Relaxed structures: C2/m Ni3Sn4(20-1) on I41/amd HfSiO4(100)

3 cells of Ni3Sn4(20-1) on 2 of HfSiO4(100), with [1-32] along [01-1]; the film is strained by −1.6% and −4.7% in the plane and +2.3% along its normal. The learned potential PET-MAD placed the film on the substrate, for up to three pairs of terminations. DFT then relaxed up to 6 Å on each side of the interface, with the rest of the substrate held and the rest of the film rigid, and the same atoms of each slab alone.

The strained slab of C2/m Ni3Sn4(20-1) alone (27 Ni and 36 Sn atoms), relaxed in r2SCAN+rVV10:
63
Lattice="5.9625 6.557 0 -5.9625 6.557 0 0 0 25.6" pbc="T T F"
Sn -4.197 7.641 6.622
Sn -0.223 7.647 6.624
Sn 3.75 7.642 6.623
Sn -4.198 4.71 7.247
Sn -0.224 4.7 7.155
Sn 3.751 4.708 7.232
Ni -2.211 3.44 7.31
Ni 1.764 3.44 7.31
Ni -0.223 10 7.315
Ni -2.205 6.171 7.393
Ni 1.759 6.17 7.393
Ni -0.224 12.731 7.397
Ni -0.223 2.075 7.997
Ni -2.212 8.63 8
Ni 1.765 8.629 8.001
Sn -2.208 2.652 9.64
Sn 1.762 2.652 9.639
Sn -0.224 9.208 9.642
Sn -0.224 0.249 9.808
Sn -2.21 6.799 9.805
Sn 1.763 6.798 9.805
Sn -4.199 4.814 11.157
Sn -0.224 4.816 11.159
Sn 3.752 4.814 11.156
Ni -4.197 7.395 11.527
Ni -0.223 7.396 11.528
Ni 3.75 7.395 11.527
Ni -2.211 3.426 11.992
Ni 1.764 3.426 11.992
Ni -0.223 9.983 11.992
Ni -2.211 5.999 12.448
Ni 1.764 5.999 12.448
Ni -0.224 12.556 12.448
Sn -0.223 2.039 12.78
Sn -2.211 8.597 12.78
Sn 1.764 8.597 12.78
Sn -4.199 6.52 14.093
Sn -0.224 6.52 14.093
Sn 3.751 6.52 14.093
Sn -2.209 4.244 14.383
Sn 1.766 4.244 14.383
Sn -0.222 10.801 14.383
Sn -0.222 2.172 15.822
Sn -2.21 8.729 15.822
Sn 1.765 8.729 15.822
Ni -4.197 4.768 15.995
Ni -0.222 4.768 15.995
Ni 3.753 4.768 15.995
Ni -4.198 7.308 16.475
Ni -0.223 7.308 16.475
Ni 3.752 7.308 16.475
Ni -2.21 3.358 16.925
Ni 1.765 3.358 16.925
Ni -0.223 9.915 16.925
Sn -2.212 5.926 17.349
Sn 1.763 5.926 17.349
Sn -0.224 12.483 17.349
Sn -0.225 3.903 18.676
Sn -2.213 10.46 18.676
Sn 1.763 10.46 18.676
Sn -4.201 8.067 18.91
Sn -0.226 8.067 18.91
Sn 3.749 8.067 18.91

The interface (24 Hf, 27 Ni, 96 O, 24 Si and 36 Sn atoms), relaxed in r2SCAN+rVV10:
207
Lattice="5.9625 6.557 0 -5.9625 6.557 0 0 0 46.08" pbc="T T F"
O -1.241 3.277 6.6
O -0.252 6.557 6.6
O 5.711 6.558 6.6
O -1.241 9.834 6.6
O 1.11 2.094 7.652
Si -0.037 3.277 7.657
O 1.108 4.462 7.651
O -2.601 5.371 7.651
O 3.361 5.371 7.651
Si -1.455 6.555 7.657
Si 4.507 6.555 7.657
O -2.6 7.739 7.654
O 3.362 7.739 7.654
O 1.11 8.651 7.652
Si -0.037 9.834 7.657
O 1.108 11.019 7.651
Hf -2.912 3.277 7.834
Hf -4.543 6.556 7.834
Hf 1.419 6.556 7.834
Hf -2.912 9.835 7.834
O -1.015 3.279 9.006
O -0.475 6.555 9.005
O 5.488 6.555 9.005
O -1.015 9.836 9.006
O 2.587 3.279 9.853
O -4.08 6.555 9.854
O 1.883 6.555 9.854
O 2.587 9.836 9.853
O 0.427 2.063 11.069
Hf -1.469 3.279 11.057
Si 1.5 3.277 11.066
O 0.428 4.492 11.07
O -1.919 5.342 11.069
O 4.044 5.342 11.069
Si -2.991 6.556 11.065
Hf -0.022 6.557 11.057
Si 2.972 6.556 11.065
Hf 5.941 6.557 11.057
O -1.919 7.771 11.068
O 4.043 7.771 11.068
O 0.427 8.62 11.069
Hf -1.469 9.836 11.057
Si 1.5 9.834 11.066
O 0.428 11.049 11.07
O 2.567 3.279 12.28
O -4.058 6.557 12.28
O 1.904 6.557 12.28
O 2.567 9.835 12.28
O -1.077 3.278 13.132
O -0.414 6.557 13.132
O 5.549 6.557 13.132
O -1.077 9.835 13.132
O 1.077 2.065 14.346
Hf -2.981 3.278 14.346
Si 0 3.279 14.346
Hf 2.981 3.278 14.346
O 1.077 4.492 14.346
O -2.567 5.344 14.346
O 3.395 5.344 14.346
Hf -4.472 6.557 14.346
Si -1.491 6.557 14.346
Hf 1.491 6.557 14.346
Si 4.472 6.557 14.346
O -2.567 7.77 14.346
O 3.395 7.77 14.346
O 1.077 8.622 14.346
Si 0 9.835 14.346
O 1.077 11.049 14.346
O -1.077 3.278 15.559
O -0.414 6.557 15.559
O 5.549 6.557 15.559
O -1.077 9.835 15.559
O 2.567 3.279 16.411
O -4.058 6.557 16.411
O 1.904 6.557 16.411
O 2.567 9.835 16.411
Hf 0 0 17.624
O 0.414 2.065 17.624
Hf -1.491 3.279 17.624
Si 1.491 3.279 17.624
O 0.414 4.492 17.624
O -1.904 5.344 17.624
O 4.058 5.344 17.624
Si -2.981 6.557 17.624
Hf 0 6.557 17.624
Si 2.981 6.557 17.624
O -1.904 7.77 17.624
O 4.058 7.77 17.624
O 0.414 8.622 17.624
Hf -1.491 9.835 17.624
Si 1.491 9.835 17.624
O 0.414 11.049 17.624
O 2.567 3.279 18.837
O -4.058 6.557 18.837
O 1.904 6.557 18.837
O 2.567 9.835 18.837
O -1.077 3.278 19.689
O -0.414 6.557 19.689
O 5.549 6.557 19.689
O -1.077 9.835 19.689
O 1.059 2.056 20.905
Si -0.009 3.276 20.906
Hf 2.977 3.281 20.897
O 1.061 4.491 20.895
O -2.562 5.342 20.903
O 3.403 5.344 20.89
Hf -4.452 6.556 20.911
Si -1.486 6.556 20.909
Hf 1.491 6.554 20.903
Si 4.473 6.557 20.894
O -2.565 7.767 20.906
O 3.408 7.776 20.901
O 1.068 8.625 20.909
Si -0.009 9.837 20.91
Hf 2.967 9.835 20.908
O 1.068 11.052 20.907
O -1.101 3.281 22.117
O 5.564 6.549 22.109
O -0.423 6.553 22.133
O -1.09 9.843 22.119
O 2.524 3.275 22.921
O 1.939 6.559 22.925
O -4.035 6.52 23.011
O 2.541 9.865 22.989
O 0.364 4.476 24.15
Hf 5.958 6.551 24.122
O 0.383 2.066 24.159
Hf -1.511 3.282 24.171
Si 1.48 3.283 24.182
O 4.078 5.374 24.202
Hf 0.033 6.56 24.188
Si 2.951 6.562 24.212
O 4.07 7.763 24.203
O 0.371 8.641 24.192
Hf -1.578 9.833 24.181
Si 1.474 9.836 24.228
Si -3.03 6.545 24.314
O -1.918 7.74 24.287
O 0.384 11.046 24.273
O -1.918 5.344 24.362
O 2.587 3.301 25.326
O 1.807 6.565 25.325
O 2.596 9.792 25.41
O -4.201 6.579 25.452
Sn -0.244 3.127 27.317
Sn -1.378 9.711 27.257
Sn 0.006 6.925 27.472
Sn 1.81 9.435 27.5
Sn 4.077 7.047 27.576
Sn -3.933 7.703 27.576
Sn 2.057 5.025 28.804
Sn -1.944 5.131 28.976
Sn 0.123 11.725 28.994
Ni -1.905 7.754 29.099
Ni 2.059 7.581 29.246
Ni 0.084 1.174 29.26
Ni -1.895 10.271 29.702
Ni 0.079 3.707 29.792
Ni 2.089 10.315 29.832
Ni 0.07 6.271 30.214
Ni -3.886 6.319 30.252
Ni 4.044 6.255 30.252
Sn -1.928 2.275 30.441
Sn 0.094 8.85 30.467
Sn 2.094 2.335 30.558
Sn 0.057 0.249 31.879
Sn -1.891 6.796 31.862
Sn 2.071 6.775 31.869
Sn 4.065 4.519 32.148
Sn -3.895 4.545 32.205
Sn 0.075 4.543 32.166
Sn -1.905 2.438 33.486
Sn 2.07 2.438 33.486
Sn 0.083 8.995 33.486
Ni -1.904 5.034 33.82
Ni 2.071 5.034 33.82
Ni 0.083 11.591 33.82
Ni 0.083 1.051 34.275
Ni -1.905 7.608 34.275
Ni 2.07 7.608 34.275
Ni 0.082 3.624 34.731
Ni -1.905 10.181 34.731
Ni 2.07 10.181 34.731
Sn -3.892 6.216 35.123
Sn 0.083 6.216 35.123
Sn 4.058 6.216 35.123
Sn -1.905 4.17 36.412
Sn 2.07 4.17 36.412
Sn 0.083 10.727 36.412
Sn 0.083 1.864 36.619
Sn -1.905 8.421 36.619
Sn 2.07 8.421 36.619
Ni -1.906 2.392 38.261
Ni 2.069 2.392 38.261
Sn -3.892 6.29 38.273
Sn 0.083 6.29 38.273
Sn 4.058 6.29 38.273
Ni 0.082 8.949 38.261
Ni -1.905 4.869 38.833
Ni 2.07 4.869 38.833
Ni 0.082 11.426 38.833
Ni 0.082 0.986 38.957
Ni -1.905 7.543 38.957
Ni 2.07 7.543 38.957
Sn 0.082 3.426 39.574
Sn -1.905 9.983 39.574
Sn 2.07 9.983 39.574

The strained slab of C2/m Ni3Sn4(20-1) alone (27 Ni and 36 Sn atoms), relaxed in r2SCAN+rVV10:
63
Lattice="5.9625 6.557 0 -5.9625 6.557 0 0 0 25.6" pbc="T T F"
Sn 0.03 3.071 6.652
Sn -1.957 9.627 6.652
Sn 2.018 9.627 6.652
Sn -3.945 7.16 6.827
Sn 0.03 7.16 6.827
Sn 4.005 7.16 6.827
Sn -1.957 5.091 8.205
Sn 2.018 5.091 8.205
Sn 0.03 11.648 8.205
Ni 0.03 1.106 8.577
Ni -1.957 7.663 8.577
Ni 2.018 7.663 8.577
Ni 0.03 3.729 9.136
Ni -1.957 10.286 9.136
Ni 2.018 10.286 9.136
Ni -3.945 6.264 9.577
Ni 0.03 6.264 9.577
Ni 4.005 6.264 9.577
Sn -1.957 2.295 9.706
Sn 2.018 2.295 9.706
Sn 0.03 8.852 9.706
Sn 0.03 0.229 11.196
Sn -1.957 6.786 11.196
Sn 2.018 6.786 11.196
Sn -3.944 4.513 11.514
Sn 0.031 4.513 11.514
Sn 4.006 4.513 11.514
Sn -1.957 2.427 12.818
Sn 2.018 2.427 12.818
Sn 0.031 8.984 12.818
Ni -1.957 5.023 13.152
Ni 2.018 5.023 13.152
Ni 0.031 11.58 13.152
Ni 0.031 1.04 13.607
Ni -1.957 7.597 13.607
Ni 2.018 7.597 13.607
Ni 0.03 3.613 14.063
Ni -1.957 10.17 14.063
Ni 2.018 10.17 14.063
Sn -3.945 6.206 14.454
Sn 0.03 6.206 14.454
Sn 4.005 6.206 14.454
Sn -1.957 4.159 15.743
Sn 2.018 4.159 15.743
Sn 0.031 10.716 15.743
Sn 0.031 1.853 15.951
Sn -1.957 8.41 15.951
Sn 2.018 8.41 15.951
Ni -1.958 2.381 17.593
Ni 2.017 2.381 17.593
Sn -3.945 6.28 17.604
Sn 0.03 6.28 17.604
Sn 4.005 6.28 17.604
Ni 0.03 8.938 17.593
Ni -1.958 4.858 18.165
Ni 2.017 4.858 18.165
Ni 0.03 11.415 18.165
Ni 0.03 0.976 18.288
Ni -1.958 7.533 18.288
Ni 2.017 7.533 18.288
Sn 0.03 3.415 18.906
Sn -1.958 9.972 18.906
Sn 2.017 9.972 18.906

The interface (24 Hf, 27 Ni, 96 O, 24 Si and 36 Sn atoms), relaxed in r2SCAN+rVV10:
207
Lattice="5.9625 6.557 0 -5.9625 6.557 0 0 0 48" pbc="T T F"
O -1.241 3.277 7.152
O -0.252 6.557 7.152
O 5.711 6.558 7.152
O -1.241 9.834 7.152
O 1.11 2.094 8.203
Si -0.037 3.277 8.208
O 1.108 4.462 8.202
O -2.601 5.371 8.203
O 3.361 5.371 8.203
Si -1.455 6.555 8.209
Si 4.507 6.555 8.209
O -2.6 7.739 8.205
O 3.362 7.739 8.205
O 1.11 8.651 8.203
Si -0.037 9.834 8.208
O 1.108 11.019 8.202
Hf -2.912 3.277 8.385
Hf -4.543 6.556 8.385
Hf 1.419 6.556 8.385
Hf -2.912 9.835 8.385
O -1.015 3.279 9.557
O -0.475 6.555 9.557
O 5.488 6.555 9.557
O -1.015 9.836 9.557
O 2.587 3.279 10.404
O -4.08 6.555 10.405
O 1.883 6.555 10.405
O 2.587 9.836 10.404
O 0.427 2.063 11.621
Hf -1.469 3.279 11.608
Si 1.5 3.277 11.617
O 0.428 4.492 11.621
O -1.919 5.342 11.62
O 4.044 5.342 11.62
Si -2.991 6.556 11.617
Hf -0.022 6.557 11.608
Si 2.972 6.556 11.617
Hf 5.941 6.557 11.608
O -1.919 7.771 11.62
O 4.043 7.771 11.62
O 0.427 8.62 11.621
Hf -1.469 9.836 11.608
Si 1.5 9.834 11.617
O 0.428 11.049 11.621
O 2.567 3.279 12.832
O -4.058 6.557 12.832
O 1.904 6.557 12.832
O 2.567 9.835 12.832
O -1.077 3.278 13.684
O -0.414 6.557 13.684
O 5.549 6.557 13.684
O -1.077 9.835 13.684
O 1.077 2.065 14.897
Hf -2.981 3.278 14.897
Si 0 3.279 14.897
Hf 2.981 3.278 14.897
O 1.077 4.492 14.897
O -2.567 5.344 14.897
O 3.395 5.344 14.897
Hf -4.472 6.557 14.897
Si -1.491 6.557 14.897
Hf 1.491 6.557 14.897
Si 4.472 6.557 14.897
O -2.567 7.77 14.897
O 3.395 7.77 14.897
O 1.077 8.622 14.897
Si 0 9.835 14.897
O 1.077 11.049 14.897
O -1.077 3.278 16.11
O -0.414 6.557 16.11
O 5.549 6.557 16.11
O -1.077 9.835 16.11
O 2.567 3.279 16.962
O -4.058 6.557 16.962
O 1.904 6.557 16.962
O 2.567 9.835 16.962
Hf 0 0 18.176
O 0.414 2.065 18.176
Hf -1.491 3.279 18.176
Si 1.491 3.279 18.176
O 0.414 4.492 18.176
O -1.904 5.344 18.176
O 4.058 5.344 18.176
Si -2.981 6.557 18.176
Hf 0 6.557 18.176
Si 2.981 6.557 18.176
O -1.904 7.77 18.176
O 4.058 7.77 18.176
O 0.414 8.622 18.176
Hf -1.491 9.835 18.176
Si 1.491 9.835 18.176
O 0.414 11.049 18.176
O 2.567 3.279 19.389
O -4.058 6.557 19.389
O 1.904 6.557 19.389
O 2.567 9.835 19.389
O -1.077 3.278 20.241
O -0.414 6.557 20.241
O 5.549 6.557 20.241
O -1.077 9.835 20.241
Si -0.004 3.282 21.449
O 1.066 4.496 21.442
Hf -4.45 6.558 21.448
Si -0.003 9.839 21.449
O 1.069 11.053 21.444
O 1.065 2.064 21.458
Hf 2.966 3.282 21.456
O -2.551 5.346 21.454
O 3.407 5.345 21.452
Si -1.473 6.56 21.471
Hf 1.5 6.558 21.467
Si 4.477 6.559 21.45
O -2.551 7.776 21.463
O 3.411 7.778 21.462
O 1.067 8.623 21.456
Hf 2.964 9.841 21.459
O -1.089 3.293 22.666
O 5.574 6.549 22.657
O -0.39 6.555 22.686
O -1.086 9.852 22.666
O 2.518 3.327 23.503
O -4.02 6.536 23.502
O 1.957 6.548 23.513
O 2.52 9.847 23.517
Hf -1.517 3.293 24.681
Hf -5.9 6.56 24.668
O -1.896 7.766 24.74
Hf -1.521 9.838 24.681
O 0.413 2.1 24.804
Si 1.544 3.299 24.838
O -1.876 5.372 24.814
O 4.126 5.379 24.818
Si -3.002 6.561 24.805
Hf 0.051 6.569 24.776
Si 2.983 6.557 24.795
O 4.115 7.752 24.774
O 0.391 4.473 24.889
O 0.401 8.655 24.858
Si 1.544 9.841 24.854
O 0.403 11.025 24.871
O 2.751 3.284 25.906
O -4.184 6.565 25.903
O 1.845 6.56 25.927
O 2.749 9.831 25.923
Sn 1.333 1.666 28.037
Sn -0.756 7.074 27.984
Sn 3.14 7.813 28.046
Sn -2.763 4.907 29.136
Sn 1.222 4.888 29.129
Sn -0.758 11.504 29.132
Ni -0.732 0.898 29.611
Ni -2.77 7.428 29.621
Ni 1.226 7.417 29.654
Ni -0.767 3.456 29.937
Ni -2.789 10.027 29.942
Ni 1.251 10.027 29.938
Ni -4.732 5.991 30.493
Ni -0.767 5.992 30.507
Ni 3.21 5.986 30.478
Sn -0.771 8.669 30.637
Sn 1.212 2.066 30.903
Sn 3.225 8.639 30.856
Sn -2.723 6.523 32.14
Sn 1.202 6.526 32.142
Sn 5.188 6.494 32.125
Sn -0.765 4.252 32.382
Sn 3.207 4.255 32.387
Sn 1.224 10.81 32.386
Sn 1.222 2.174 33.754
Sn -0.766 8.731 33.754
Sn 3.209 8.731 33.754
Ni -2.753 4.77 34.088
Ni 1.222 4.77 34.088
Ni -0.766 11.327 34.088
Ni -2.753 7.345 34.542
Ni 1.222 7.345 34.542
Ni 5.197 7.345 34.542
Ni -0.766 3.361 34.999
Ni -2.754 9.918 34.999
Ni 1.221 9.918 34.999
Sn -4.741 5.958 35.331
Sn -0.766 5.958 35.331
Sn 3.209 5.958 35.331
Sn -2.753 3.877 36.675
Sn 1.222 3.877 36.675
Sn -0.766 10.434 36.675
Sn -0.764 1.61 36.92
Sn -2.752 8.167 36.92
Sn 1.223 8.167 36.92
Sn -4.74 6.029 38.316
Sn -0.765 6.029 38.316
Sn 3.21 6.029 38.316
Ni 1.222 2.133 38.53
Ni -0.765 8.69 38.53
Ni 3.21 8.69 38.53
Ni -2.753 4.669 39.109
Ni 1.222 4.669 39.109
Ni -0.766 11.226 39.109
Ni -2.752 7.261 39.371
Ni 1.223 7.261 39.371
Ni 5.198 7.261 39.371
Sn -0.766 3.236 39.895
Sn -2.753 9.793 39.895
Sn 1.222 9.793 39.895
Sn -4.74 7.424 41.038
Sn -0.765 7.424 41.038
Sn 3.21 7.424 41.038

The strained slab of C2/m Ni3Sn4(20-1) alone (27 Ni and 36 Sn atoms), relaxed in r2SCAN+rVV10:
63
Lattice="5.9625 6.557 0 -5.9625 6.557 0 0 0 26.88" pbc="T T F"
Sn -4.776 7.604 6.904
Sn -0.738 7.59 6.904
Sn 3.206 8.463 6.929
Sn -2.757 4.996 8.035
Sn 1.218 5.027 8.094
Sn -0.769 11.585 8.095
Ni -0.822 0.988 8.546
Ni -2.757 7.508 8.546
Ni 1.272 7.545 8.546
Ni -0.792 3.548 8.84
Ni 1.241 10.106 8.841
Ni 3.205 3.567 8.858
Ni -4.747 6.09 9.397
Ni -0.766 6.09 9.397
Ni 3.205 6.084 9.435
Sn 1.216 2.181 9.664
Sn -0.767 8.738 9.661
Sn 3.206 8.716 9.813
Sn -2.756 6.62 11.056
Sn 1.196 6.608 11.059
Sn 5.216 6.608 11.058
Sn -0.773 4.349 11.288
Sn 3.206 4.344 11.308
Sn 1.223 10.906 11.288
Sn 1.219 2.272 12.668
Sn -0.769 8.829 12.668
Sn 3.206 8.829 12.668
Ni -2.756 4.868 13.002
Ni 1.219 4.868 13.002
Ni -0.768 11.425 13.002
Ni -0.769 0.886 13.457
Ni -2.756 7.443 13.457
Ni 1.219 7.443 13.457
Ni -0.769 3.459 13.913
Ni -2.756 10.016 13.913
Ni 1.219 10.016 13.913
Sn -4.744 6.056 14.245
Sn -0.768 6.056 14.245
Sn 3.207 6.056 14.245
Sn -2.756 3.974 15.59
Sn 1.219 3.974 15.59
Sn -0.769 10.531 15.59
Sn -0.767 1.708 15.835
Sn -2.755 8.265 15.835
Sn 1.22 8.265 15.835
Sn -4.743 6.127 17.231
Sn -0.768 6.127 17.231
Sn 3.207 6.127 17.231
Ni 1.22 2.231 17.444
Ni -0.768 8.787 17.444
Ni 3.207 8.787 17.444
Ni -2.756 4.766 18.023
Ni 1.219 4.766 18.023
Ni -0.769 11.323 18.023
Ni -2.755 7.359 18.286
Ni 1.22 7.359 18.286
Ni 5.195 7.359 18.286
Sn -0.768 3.334 18.809
Sn -2.756 9.891 18.809
Sn 1.219 9.891 18.809
Sn -4.742 7.522 19.952
Sn -0.767 7.522 19.952
Sn 3.208 7.522 19.952
